Relaxed structures from a DFT study of these cases:
- TiCl4 adsorbed on amorphous TiO2 with 4.1 OH per nm²
- the reaction O-H* + TiCl4 → O-TiCl3* + HCl on amorphous TiO2 with 4.1 OH per nm²
- the reaction TiCl4 → TiCl3* + Cl* on amorphous TiO2 with 4.1 OH per nm²

They can include metastable forms and reference structures, such as a clean host or a free molecule. Learned potentials proposed many of the starting structures, and made any amorphous part.

A slab (Cl4H6O75Ti37), relaxed in r2SCAN+rVV10 with the first 47 atoms held:
122
Lattice="13 0 0 -6.5 11.2583 0 0 0 30" pbc="T T F"
O 7.145 3.862 6
O -3.152 5.491 6.403
O 4.19 3.112 6.476
O 3.922 0.177 6.751
Ti 8.773 4.061 6.781
O -2.293 8.465 6.923
O 9.6 2.466 7.042
Ti 5.65 3.967 7.07
Ti -2.344 6.75 7.476
Ti 3.905 1.723 7.724
O 5.365 5.664 7.66
Ti -2.189 10.043 7.885
O -0.652 6.258 7.987
Ti 9.406 1.253 8.396
O 8.118 4.448 8.43
O 4.618 8.38 8.356
O 4.009 11.092 8.418
O 5.609 2.754 8.466
O 7.615 0.843 8.588
O 2.293 1.978 8.579
O -0.467 9.516 8.633
O -3.709 9.711 8.83
Ti 5.281 6.845 9.042
O 4.681 0.531 9.054
O -3.212 6.684 9.059
O 7.301 7.459 9.077
O 1.489 4.777 9.332
O 6.505 10.214 9.358
Ti 4.756 9.804 9.48
Ti 6.247 1.338 9.596
Ti 8.244 5.801 9.605
Ti 0.102 5.889 9.558
Ti -5.104 9.102 9.731
O 9.808 2.031 9.946
O 3.756 6.204 9.909
Ti 1.299 1.832 10.098
Ti 0.307 9.35 10.187
O 2.165 9.78 10.227
O -0.526 1.768 10.281
O 6.402 5.481 10.282
O 0.693 7.411 10.531
Ti 2.87 4.807 10.566
O -1.097 5.112 10.661
O 4.293 3.589 10.766
O 5.373 8.192 10.752
O -0.17 11.157 10.923
O 1.778 0.325 10.963
O 6.776 2.567 11.087
Ti 10.99 1.435 11.201
O 8.901 5.033 11.151
O 1.808 3.083 11.338
O -1.375 8.978 11.278
O 4.388 10.732 11.271
Ti 5.803 4.259 11.448
O -4.39 8.781 11.43
Ti -2.455 4.955 11.837
Ti 2.673 10.141 11.946
O 1.97 5.526 12.098
O 8.779 0.729 12.161
O 10.701 3.066 12.151
Ti 1.529 7.301 12.262
O 3.133 8.148 12.348
Ti -2.836 8.583 12.325
O 4.681 5.601 12.358
Ti 5.072 7.516 12.364
O 0.947 9.338 12.426
O -2.478 6.767 12.522
Ti 2.166 0.067 12.728
Ti 7.45 1.831 12.691
Ti -0.726 10.371 12.668
O -2.678 10.585 12.771
O 6.788 7.008 12.99
O 11.927 1.201 13.086
Ti 1.872 3.37 13.212
O 6.296 3.892 13.324
O 5.451 9.016 13.445
O 6.288 0.704 13.493
O 2.176 1.625 13.582
O -5.58 10.353 13.637
O -2.236 4.769 13.801
O 0.476 6.893 13.808
Ti -1.452 3.032 13.884
O 0.268 3.681 13.94
Ti 5.44 10.832 13.925
O -3.803 8.201 14.043
Ti 7.294 8.375 14.027
O -1.116 9.056 13.969
O 3.495 10.545 14.044
O 8.353 2.618 14.142
H 0.506 5.973 14.123
O 3.23 4.037 14.215
Ti 4.743 4.976 14.188
Ti -3.015 6.447 14.4
O 4.346 6.721 14.646
O 8.433 5.658 14.902
Ti 7.433 4.178 15.039
H 7.108 0.429 15.07
Ti -0.196 8.169 15.294
O 10.788 2.424 15.365
O 1.303 9.131 15.39
O -1.805 6.895 15.627
O 7.866 0.446 15.683
O 5.832 4.692 15.677
O 6.668 8.14 15.698
Ti 2.761 10.177 15.674
O 5.789 11.13 15.677
Ti 9.06 1.965 15.834
Ti 4.965 7.568 16.156
H 6.31 10.473 16.161
O 3.91 9.005 16.441
O 8.159 3.307 16.534
Cl 0.769 6.399 16.733
O 9.858 0.434 16.857
H 10.829 0.444 16.91
O -0.985 8.754 16.968
H 5.324 5.68 17.645
O 4.951 6.57 17.635
Ti -1.672 6.881 17.642
H -0.444 9.202 17.629
Cl -1.933 4.68 17.824
Cl -3.779 7.52 17.886
Cl -0.806 7.412 19.618

A slab (Cl4H6O75Ti37), relaxed in r2SCAN+rVV10 with the first 47 atoms held:
122
Lattice="13 0 0 -6.5 11.2583 0 0 0 30" pbc="T T F"
O 7.145 3.862 6
O -3.152 5.491 6.403
O 4.19 3.112 6.476
O 3.922 0.177 6.751
Ti 8.773 4.061 6.781
O -2.293 8.465 6.923
O 9.6 2.466 7.042
Ti 5.65 3.967 7.07
Ti -2.344 6.75 7.476
Ti 3.905 1.723 7.724
O 5.365 5.664 7.66
Ti -2.189 10.043 7.885
O -0.652 6.258 7.987
Ti 9.406 1.253 8.396
O 8.118 4.448 8.43
O 4.618 8.38 8.356
O 4.009 11.092 8.418
O 5.609 2.754 8.466
O 7.615 0.843 8.588
O 2.293 1.978 8.579
O -0.467 9.516 8.633
O -3.709 9.711 8.83
Ti 5.281 6.845 9.042
O 4.681 0.531 9.054
O -3.212 6.684 9.059
O 7.301 7.459 9.077
O 1.489 4.777 9.332
O 6.505 10.214 9.358
Ti 4.756 9.804 9.48
Ti 6.247 1.338 9.596
Ti 8.244 5.801 9.605
Ti 0.102 5.889 9.558
Ti -5.104 9.102 9.731
O 9.808 2.031 9.946
O 3.756 6.204 9.909
Ti 1.299 1.832 10.098
Ti 0.307 9.35 10.187
O 2.165 9.78 10.227
O -0.526 1.768 10.281
O 6.402 5.481 10.282
O 0.693 7.411 10.531
Ti 2.87 4.807 10.566
O -1.097 5.112 10.661
O 4.293 3.589 10.766
O 5.373 8.192 10.752
O -0.17 11.157 10.923
O 1.778 0.325 10.963
O 6.781 2.571 11.13
Ti 10.988 1.426 11.202
O 8.888 5.039 11.156
O -1.402 8.988 11.245
O 1.809 3.082 11.343
O 4.38 10.73 11.263
Ti 5.803 4.252 11.438
O -4.405 8.783 11.443
Ti -2.458 4.959 11.829
Ti 2.673 10.102 11.947
O 10.699 3.057 12.144
O 1.96 5.522 12.091
O 8.805 0.711 12.214
O 4.647 5.602 12.296
Ti 1.503 7.299 12.293
O 3.125 8.162 12.316
Ti -2.82 8.587 12.323
Ti 5.048 7.533 12.355
O 0.928 9.335 12.389
O -2.451 6.774 12.504
Ti 2.152 0.067 12.736
Ti 7.477 1.8 12.709
Ti -0.737 10.372 12.668
O -2.693 10.608 12.747
O 6.773 6.976 12.992
O 11.898 1.186 13.129
Ti 1.85 3.374 13.214
O 6.187 3.939 13.411
O 5.49 9.028 13.392
O 6.277 0.7 13.497
O 2.157 1.637 13.585
O -5.562 10.344 13.678
O -2.217 4.768 13.765
O 0.523 6.906 13.843
Ti -1.473 3.02 13.881
O -1.173 9.052 13.908
O 0.251 3.671 13.952
Ti 7.312 8.355 13.986
Ti 5.418 10.811 13.973
O 8.295 2.709 14.132
Ti 4.692 5.01 14.09
H 0.414 5.97 14.079
O -3.814 8.167 14.055
O 3.534 10.484 14.107
O 3.217 4.039 14.236
Ti -2.91 6.45 14.412
O 4.217 6.82 14.431
O 8.524 5.6 14.991
H 7.072 0.39 15.057
Ti 7.372 4.29 15.082
O 1.348 9.142 15.132
O 10.707 2.529 15.38
Ti -0.333 8.254 15.381
O -1.662 6.861 15.535
O 7.871 0.433 15.614
O 5.796 5.227 15.639
O 6.613 8.043 15.667
Ti 2.67 10.103 15.706
O 5.765 11.056 15.738
Ti 8.988 1.989 15.816
Ti 5.014 7.256 15.97
H 6.279 10.423 16.257
O 7.977 3.298 16.528
O 3.805 8.655 16.464
O -0.923 9.289 16.705
O 9.878 0.508 16.77
H 10.85 0.539 16.762
Cl 1.225 6.828 16.922
H -0.399 9.528 17.484
O 4.341 6.533 17.632
H 4.462 5.68 18.056
Ti 3.097 7.997 18.261
Cl 1.682 9.826 18.289
Cl 4.733 9.111 19.307
Cl 2.456 6.773 19.992

A slab (Cl4H6O75Ti37), relaxed in r2SCAN+rVV10 with the first 47 atoms held:
122
Lattice="13 0 0 -6.5 11.2583 0 0 0 30" pbc="T T F"
O 7.145 3.862 6
O -3.152 5.491 6.403
O 4.19 3.112 6.476
O 3.922 0.177 6.751
Ti 8.773 4.061 6.781
O -2.293 8.465 6.923
O 9.6 2.466 7.042
Ti 5.65 3.967 7.07
Ti -2.344 6.75 7.476
Ti 3.905 1.723 7.724
O 5.365 5.664 7.66
Ti -2.189 10.043 7.885
O -0.652 6.258 7.987
Ti 9.406 1.253 8.396
O 8.118 4.448 8.43
O 4.618 8.38 8.356
O 4.009 11.092 8.418
O 5.609 2.754 8.466
O 7.615 0.843 8.588
O 2.293 1.978 8.579
O -0.467 9.516 8.633
O -3.709 9.711 8.83
Ti 5.281 6.845 9.042
O 4.681 0.531 9.054
O -3.212 6.684 9.059
O 7.301 7.459 9.077
O 1.489 4.777 9.332
O 6.505 10.214 9.358
Ti 4.756 9.804 9.48
Ti 6.247 1.338 9.596
Ti 8.244 5.801 9.605
Ti 0.102 5.889 9.558
Ti -5.104 9.102 9.731
O 9.808 2.031 9.946
O 3.756 6.204 9.909
Ti 1.299 1.832 10.098
Ti 0.307 9.35 10.187
O 2.165 9.78 10.227
O -0.526 1.768 10.281
O 6.402 5.481 10.282
O 0.693 7.411 10.531
Ti 2.87 4.807 10.566
O -1.097 5.112 10.661
O 4.293 3.589 10.766
O 5.373 8.192 10.752
O -0.17 11.157 10.923
O 1.778 0.325 10.963
O 6.778 2.569 11.081
Ti 10.991 1.432 11.199
O 8.899 5.035 11.153
O 1.807 3.082 11.341
O -1.376 8.98 11.289
O 4.385 10.731 11.269
Ti 5.803 4.261 11.448
O -4.393 8.767 11.429
Ti -2.457 4.952 11.835
Ti 2.672 10.14 11.951
O 10.7 3.06 12.147
O 1.965 5.526 12.097
O 8.77 0.724 12.163
Ti 1.524 7.3 12.272
Ti -2.845 8.577 12.328
O 4.681 5.601 12.357
Ti 5.075 7.516 12.366
O 3.129 8.147 12.352
O 0.937 9.343 12.42
O -2.466 6.766 12.525
Ti -0.73 10.392 12.647
Ti 2.167 0.08 12.731
Ti 7.451 1.842 12.689
O -2.68 10.585 12.772
O 6.792 7.001 12.99
O 11.939 1.202 13.082
Ti 1.867 3.383 13.215
O 6.303 3.892 13.321
O 5.466 9.017 13.439
O 6.271 0.722 13.479
O 2.17 1.636 13.589
O -5.566 10.353 13.634
O -2.244 4.755 13.791
O 0.471 6.881 13.819
Ti -1.454 3.024 13.882
O 0.262 3.698 13.942
Ti 5.447 10.833 13.925
O -3.789 8.202 14.047
Ti 7.306 8.372 14.021
O -1.105 9.102 14.01
O 3.514 10.546 14.032
O 8.36 2.618 14.135
H 0.396 5.941 14.061
O 3.229 4.044 14.216
Ti 4.75 4.977 14.189
Ti -2.995 6.436 14.41
O 4.358 6.723 14.644
O 8.448 5.647 14.934
H 7.116 0.404 15.028
Ti 7.443 4.172 15.046
Ti -0.197 8.196 15.283
O 1.387 9.054 15.284
O 10.783 2.419 15.364
O 7.873 0.409 15.64
O -1.749 6.856 15.585
O 5.836 4.689 15.676
O 6.687 8.139 15.693
Ti 2.766 10.146 15.655
O 5.801 11.134 15.674
Ti 9.056 1.937 15.827
Ti 4.986 7.565 16.156
H 6.3 10.463 16.163
O 3.948 9.008 16.438
O 8.144 3.269 16.534
O 9.846 0.419 16.853
H 10.814 0.432 16.925
Cl 0.723 6.51 16.906
O -0.94 8.842 16.948
H -1.711 9.423 16.912
H 5.34 5.678 17.647
O 4.965 6.568 17.638
Ti -1.604 6.945 17.684
Cl -3.659 7.857 17.741
Cl -2.13 4.792 17.805
Cl -0.927 7.339 19.737

A slab (Cl4H6O75Ti37), relaxed in r2SCAN+rVV10 with the first 47 atoms held:
122
Lattice="13 0 0 -6.5 11.2583 0 0 0 30" pbc="T T F"
O 7.145 3.862 6
O -3.152 5.491 6.403
O 4.19 3.112 6.476
O 3.922 0.177 6.751
Ti 8.773 4.061 6.781
O -2.293 8.465 6.923
O 9.6 2.466 7.042
Ti 5.65 3.967 7.07
Ti -2.344 6.75 7.476
Ti 3.905 1.723 7.724
O 5.365 5.664 7.66
Ti -2.189 10.043 7.885
O -0.652 6.258 7.987
Ti 9.406 1.253 8.396
O 8.118 4.448 8.43
O 4.618 8.38 8.356
O 4.009 11.092 8.418
O 5.609 2.754 8.466
O 7.615 0.843 8.588
O 2.293 1.978 8.579
O -0.467 9.516 8.633
O -3.709 9.711 8.83
Ti 5.281 6.845 9.042
O 4.681 0.531 9.054
O -3.212 6.684 9.059
O 7.301 7.459 9.077
O 1.489 4.777 9.332
O 6.505 10.214 9.358
Ti 4.756 9.804 9.48
Ti 6.247 1.338 9.596
Ti 8.244 5.801 9.605
Ti 0.102 5.889 9.558
Ti -5.104 9.102 9.731
O 9.808 2.031 9.946
O 3.756 6.204 9.909
Ti 1.299 1.832 10.098
Ti 0.307 9.35 10.187
O 2.165 9.78 10.227
O -0.526 1.768 10.281
O 6.402 5.481 10.282
O 0.693 7.411 10.531
Ti 2.87 4.807 10.566
O -1.097 5.112 10.661
O 4.293 3.589 10.766
O 5.373 8.192 10.752
O -0.17 11.157 10.923
O 1.778 0.325 10.963
O 6.779 2.569 11.077
Ti 10.99 1.431 11.2
O 8.892 5.034 11.153
O 1.809 3.082 11.342
O -1.372 8.984 11.296
O 4.384 10.727 11.277
Ti 5.806 4.26 11.446
O -4.4 8.766 11.428
Ti -2.46 4.953 11.829
Ti 2.666 10.145 11.958
O 10.701 3.061 12.141
O 1.968 5.526 12.096
O 8.767 0.726 12.162
Ti 1.529 7.303 12.268
Ti -2.852 8.579 12.321
O 4.688 5.595 12.359
Ti 5.079 7.509 12.366
O 3.13 8.142 12.35
O 0.936 9.342 12.426
O -2.463 6.772 12.505
Ti -0.735 10.403 12.646
Ti 2.159 0.08 12.733
Ti 7.451 1.851 12.69
O -2.684 10.586 12.768
O 6.801 7.004 12.985
O 11.917 1.197 13.09
Ti 1.875 3.385 13.214
O 6.32 3.892 13.318
O 6.261 0.738 13.469
O 5.455 9.004 13.454
O 2.157 1.637 13.592
O -5.58 10.352 13.619
O -2.23 4.762 13.776
O 0.469 6.854 13.813
Ti -1.445 3.023 13.872
O 0.268 3.715 13.937
Ti 5.401 10.819 13.93
H 0.324 5.904 13.971
O -3.784 8.209 14.04
Ti 7.313 8.38 14.011
O -1.1 9.139 14.038
O 8.377 2.623 14.128
O 3.486 10.531 14.055
O 3.243 4.035 14.216
Ti 4.769 4.963 14.191
Ti -2.972 6.442 14.401
O 4.377 6.708 14.642
O 8.474 5.642 14.983
H 7.086 0.394 15.063
Ti 7.47 4.173 15.058
Ti -0.263 8.124 15.252
O 1.377 8.977 15.305
O 10.8 2.465 15.372
O -1.729 6.895 15.532
O 7.869 0.399 15.641
O 5.853 4.68 15.681
O 6.727 8.137 15.696
Ti 2.712 10.1 15.694
O 5.816 11.145 15.665
Ti 9.073 1.92 15.805
Ti 5.016 7.559 16.141
H 6.304 10.463 16.149
O 3.992 9.004 16.401
O 8.179 3.253 16.538
O 9.9 0.433 16.797
H 10.874 0.428 16.786
Cl 1.042 6.386 16.89
O -0.639 8.755 17.068
H -1.561 8.621 17.323
H 5.283 5.665 17.636
O 4.968 6.578 17.638
Cl 1.704 9.826 18.54
Ti 0.573 7.916 18.55
Cl -1.279 7.849 19.758
Cl 1.858 6.843 19.982

A slab (Cl4H6O75Ti37), relaxed in r2SCAN+rVV10 with the first 47 atoms held:
122
Lattice="13 0 0 -6.5 11.2583 0 0 0 30" pbc="T T F"
O 7.145 3.862 6
O -3.152 5.491 6.403
O 4.19 3.112 6.476
O 3.922 0.177 6.751
Ti 8.773 4.061 6.781
O -2.293 8.465 6.923
O 9.6 2.466 7.042
Ti 5.65 3.967 7.07
Ti -2.344 6.75 7.476
Ti 3.905 1.723 7.724
O 5.365 5.664 7.66
Ti -2.189 10.043 7.885
O -0.652 6.258 7.987
Ti 9.406 1.253 8.396
O 8.118 4.448 8.43
O 4.618 8.38 8.356
O 4.009 11.092 8.418
O 5.609 2.754 8.466
O 7.615 0.843 8.588
O 2.293 1.978 8.579
O -0.467 9.516 8.633
O -3.709 9.711 8.83
Ti 5.281 6.845 9.042
O 4.681 0.531 9.054
O -3.212 6.684 9.059
O 7.301 7.459 9.077
O 1.489 4.777 9.332
O 6.505 10.214 9.358
Ti 4.756 9.804 9.48
Ti 6.247 1.338 9.596
Ti 8.244 5.801 9.605
Ti 0.102 5.889 9.558
Ti -5.104 9.102 9.731
O 9.808 2.031 9.946
O 3.756 6.204 9.909
Ti 1.299 1.832 10.098
Ti 0.307 9.35 10.187
O 2.165 9.78 10.227
O -0.526 1.768 10.281
O 6.402 5.481 10.282
O 0.693 7.411 10.531
Ti 2.87 4.807 10.566
O -1.097 5.112 10.661
O 4.293 3.589 10.766
O 5.373 8.192 10.752
O -0.17 11.157 10.923
O 1.778 0.325 10.963
O 6.782 2.571 11.128
Ti 10.988 1.427 11.202
O 8.888 5.038 11.156
O -1.402 8.988 11.244
O 1.809 3.082 11.342
O 4.38 10.731 11.264
Ti 5.804 4.251 11.437
O -4.404 8.782 11.443
Ti -2.458 4.959 11.829
Ti 2.671 10.104 11.948
O 10.699 3.057 12.144
O 1.96 5.522 12.092
O 8.803 0.712 12.213
O 4.648 5.601 12.296
Ti 1.503 7.299 12.293
O 3.124 8.162 12.316
Ti -2.82 8.587 12.323
Ti 5.047 7.532 12.355
O 0.928 9.336 12.39
O -2.451 6.774 12.504
Ti 2.151 0.067 12.735
Ti 7.476 1.804 12.71
Ti -0.738 10.375 12.665
O -2.693 10.609 12.746
O 6.773 6.975 12.992
O 11.898 1.186 13.13
Ti 1.85 3.374 13.214
O 6.19 3.936 13.409
O 5.488 9.026 13.394
O 6.275 0.703 13.496
O 2.154 1.636 13.585
O -5.563 10.343 13.675
O -2.218 4.767 13.766
O 0.523 6.905 13.843
Ti -1.473 3.02 13.881
O -1.174 9.053 13.908
O 0.25 3.672 13.951
Ti 7.312 8.354 13.986
Ti 5.418 10.81 13.972
O 8.297 2.71 14.133
Ti 4.694 5.006 14.09
H 0.411 5.97 14.077
O -3.814 8.167 14.055
O 3.532 10.484 14.103
O 3.218 4.036 14.235
Ti -2.91 6.45 14.412
O 4.218 6.817 14.43
O 8.524 5.601 14.993
H 7.071 0.391 15.057
Ti 7.373 4.289 15.083
O 1.349 9.14 15.131
O 10.709 2.529 15.382
Ti -0.335 8.255 15.376
O -1.661 6.86 15.534
O 7.871 0.433 15.613
O 5.797 5.22 15.638
O 6.614 8.043 15.668
Ti 2.669 10.104 15.703
O 5.763 11.051 15.737
Ti 8.989 1.989 15.817
Ti 5.01 7.262 15.969
H 6.266 10.409 16.256
O 7.98 3.298 16.53
O 3.807 8.658 16.46
O -0.921 9.286 16.704
O 9.878 0.506 16.771
H 10.849 0.536 16.763
Cl 1.236 6.826 16.925
H -0.396 9.525 17.483
O 4.345 6.534 17.63
H 4.462 5.674 18.042
Ti 3.095 7.993 18.262
Cl 1.681 9.824 18.289
Cl 4.733 9.113 19.3
Cl 2.463 6.776 19.999

A slab (Cl4H6O75Ti37), relaxed in r2SCAN+rVV10 with the first 47 atoms held:
122
Lattice="13 0 0 -6.5 11.2583 0 0 0 30" pbc="T T F"
O 7.145 3.862 6
O -3.152 5.491 6.403
O 4.19 3.112 6.476
O 3.922 0.177 6.751
Ti 8.773 4.061 6.781
O -2.293 8.465 6.923
O 9.6 2.466 7.042
Ti 5.65 3.967 7.07
Ti -2.344 6.75 7.476
Ti 3.905 1.723 7.724
O 5.365 5.664 7.66
Ti -2.189 10.043 7.885
O -0.652 6.258 7.987
Ti 9.406 1.253 8.396
O 8.118 4.448 8.43
O 4.618 8.38 8.356
O 4.009 11.092 8.418
O 5.609 2.754 8.466
O 7.615 0.843 8.588
O 2.293 1.978 8.579
O -0.467 9.516 8.633
O -3.709 9.711 8.83
Ti 5.281 6.845 9.042
O 4.681 0.531 9.054
O -3.212 6.684 9.059
O 7.301 7.459 9.077
O 1.489 4.777 9.332
O 6.505 10.214 9.358
Ti 4.756 9.804 9.48
Ti 6.247 1.338 9.596
Ti 8.244 5.801 9.605
Ti 0.102 5.889 9.558
Ti -5.104 9.102 9.731
O 9.808 2.031 9.946
O 3.756 6.204 9.909
Ti 1.299 1.832 10.098
Ti 0.307 9.35 10.187
O 2.165 9.78 10.227
O -0.526 1.768 10.281
O 6.402 5.481 10.282
O 0.693 7.411 10.531
Ti 2.87 4.807 10.566
O -1.097 5.112 10.661
O 4.293 3.589 10.766
O 5.373 8.192 10.752
O -0.17 11.157 10.923
O 1.778 0.325 10.963
O 6.788 2.571 11.065
Ti 10.989 1.426 11.201
O 8.898 5.039 11.155
O 1.808 3.083 11.342
O -1.378 8.982 11.266
O 4.388 10.719 11.281
Ti 5.81 4.256 11.443
O -4.379 8.767 11.431
Ti -2.457 4.947 11.835
Ti 2.659 10.151 11.96
O 10.7 3.057 12.14
O 1.954 5.529 12.099
O 8.776 0.737 12.158
Ti 1.525 7.304 12.284
O 3.122 8.135 12.347
Ti -2.824 8.576 12.329
O 4.688 5.58 12.365
Ti 5.085 7.494 12.362
O 0.928 9.37 12.445
O -2.44 6.762 12.534
Ti -0.747 10.465 12.598
Ti 2.143 0.069 12.733
Ti 7.471 1.881 12.69
O -2.684 10.612 12.727
O 6.811 6.987 12.969
O 11.891 1.187 13.088
Ti 1.858 3.377 13.217
O 6.35 3.884 13.31
O 6.256 0.778 13.417
O 5.444 8.959 13.477
O 2.119 1.627 13.583
O -5.604 10.337 13.62
O -2.253 4.74 13.783
Ti -1.462 2.998 13.885
O 0.246 3.691 13.945
O 0.543 6.927 13.9
O -1.186 9.105 13.928
Ti 5.397 10.793 13.916
H 0.302 5.994 14.027
Ti 7.314 8.35 14.021
O 3.457 10.48 14.034
O 8.399 2.622 14.146
O -3.772 8.181 14.067
O 3.246 4.01 14.204
Ti 4.771 4.941 14.194
Ti -2.936 6.428 14.431
O 4.359 6.673 14.656
O 8.516 5.628 15.008
Ti 7.49 4.165 15.065
Ti -0.403 8.243 15.228
H 6.963 0.393 15.263
O 10.788 2.441 15.398
O -1.578 6.784 15.518
O 1.257 8.956 15.519
O 7.856 0.385 15.638
O 5.765 11.134 15.63
O 5.869 4.656 15.676
O 6.718 8.036 15.676
Ti 2.676 10.071 15.663
Ti 9.065 1.897 15.822
Cl 4.574 0.328 15.93
Ti 4.998 7.558 16.138
H 6.608 11.008 16.111
O 3.908 8.97 16.408
O 8.176 3.23 16.553
O 9.857 0.344 16.799
H 10.831 0.306 16.814
O -1.206 8.961 16.913
Cl 1.769 0.018 17.449
H -1.463 8.15 17.383
Ti -2.731 10.18 17.505
H 5.335 5.659 17.588
O 4.933 6.538 17.606
Cl -3.795 8.205 17.803
Cl -1.938 10.796 19.429

A slab (Cl3H5O75Ti37), relaxed in r2SCAN+rVV10 with the first 47 atoms held:
120
Lattice="13 0 0 -6.5 11.2583 0 0 0 30" pbc="T T F"
O 7.145 3.862 6
O -3.152 5.491 6.403
O 4.19 3.112 6.476
O 3.922 0.177 6.751
Ti 8.773 4.061 6.781
O -2.293 8.465 6.923
O 9.6 2.466 7.042
Ti 5.65 3.967 7.07
Ti -2.344 6.75 7.476
Ti 3.905 1.723 7.724
O 5.365 5.664 7.66
Ti -2.189 10.043 7.885
O -0.652 6.258 7.987
Ti 9.406 1.253 8.396
O 8.118 4.448 8.43
O 4.618 8.38 8.356
O 4.009 11.092 8.418
O 5.609 2.754 8.466
O 7.615 0.843 8.588
O 2.293 1.978 8.579
O -0.467 9.516 8.633
O -3.709 9.711 8.83
Ti 5.281 6.845 9.042
O 4.681 0.531 9.054
O -3.212 6.684 9.059
O 7.301 7.459 9.077
O 1.489 4.777 9.332
O 6.505 10.214 9.358
Ti 4.756 9.804 9.48
Ti 6.247 1.338 9.596
Ti 8.244 5.801 9.605
Ti 0.102 5.889 9.558
Ti -5.104 9.102 9.731
O 9.808 2.031 9.946
O 3.756 6.204 9.909
Ti 1.299 1.832 10.098
Ti 0.307 9.35 10.187
O 2.165 9.78 10.227
O -0.526 1.768 10.281
O 6.402 5.481 10.282
O 0.693 7.411 10.531
Ti 2.87 4.807 10.566
O -1.097 5.112 10.661
O 4.293 3.589 10.766
O 5.373 8.192 10.752
O -0.17 11.157 10.923
O 1.778 0.325 10.963
O 6.786 2.577 11.076
Ti 10.99 1.424 11.195
O 8.912 5.049 11.157
O 1.798 3.084 11.33
O -1.361 8.97 11.319
O 4.39 10.73 11.26
Ti 5.801 4.263 11.448
O -4.419 8.74 11.433
Ti -2.443 4.948 11.838
Ti 2.676 10.111 11.953
O 1.987 5.475 12.111
O 8.791 0.72 12.168
O 10.702 3.065 12.151
Ti 1.512 7.267 12.318
Ti -2.863 8.587 12.299
O 4.693 5.614 12.368
Ti 5.07 7.529 12.368
O 3.134 8.15 12.382
O 0.945 9.385 12.425
O -2.445 6.773 12.532
Ti 2.192 0.124 12.734
Ti 7.478 1.839 12.668
Ti -0.721 10.414 12.657
O -2.68 10.556 12.768
O 6.803 7.017 12.993
O 11.928 1.195 13.073
Ti 1.88 3.459 13.204
O 6.312 3.913 13.326
O 5.496 9.036 13.43
O 6.273 0.753 13.464
O 2.272 1.695 13.535
O -5.543 10.394 13.643
O -2.203 4.77 13.806
O 0.574 6.979 13.822
Ti -1.447 3.011 13.88
Ti 5.461 10.843 13.93
O 0.28 3.582 13.973
O -3.746 8.207 14.043
Ti 7.335 8.399 13.989
O 3.526 10.527 14.047
O 8.368 2.624 14.127
O -1.03 9.237 14.135
Ti 4.768 4.997 14.196
O 3.241 4.088 14.252
Ti -2.96 6.444 14.388
O 4.396 6.75 14.664
O 8.492 5.657 14.884
H 7.129 0.388 15.01
Ti 7.464 4.184 15.021
Ti -0.09 8.088 15.109
O 10.783 2.393 15.359
O 1.437 9.001 15.494
O 7.889 0.397 15.621
O -1.695 6.897 15.622
O 5.878 4.713 15.682
O 6.753 8.17 15.676
Ti 2.804 10.143 15.681
O 5.811 11.164 15.68
Ti 9.057 1.935 15.811
Ti 5.057 7.598 16.151
H 6.322 10.497 16.161
O 8.182 3.295 16.518
O 4.03 9.038 16.47
O 9.845 0.425 16.874
H 10.815 0.444 16.931
O -0.292 7.978 17.138
Cl -1.469 4.573 17.586
H 5.423 5.698 17.58
O 5.052 6.589 17.635
Ti -1.725 6.756 17.629
Cl -3.844 7.335 17.734
H 0.297 8.357 17.797
Cl -1.136 7.149 19.746
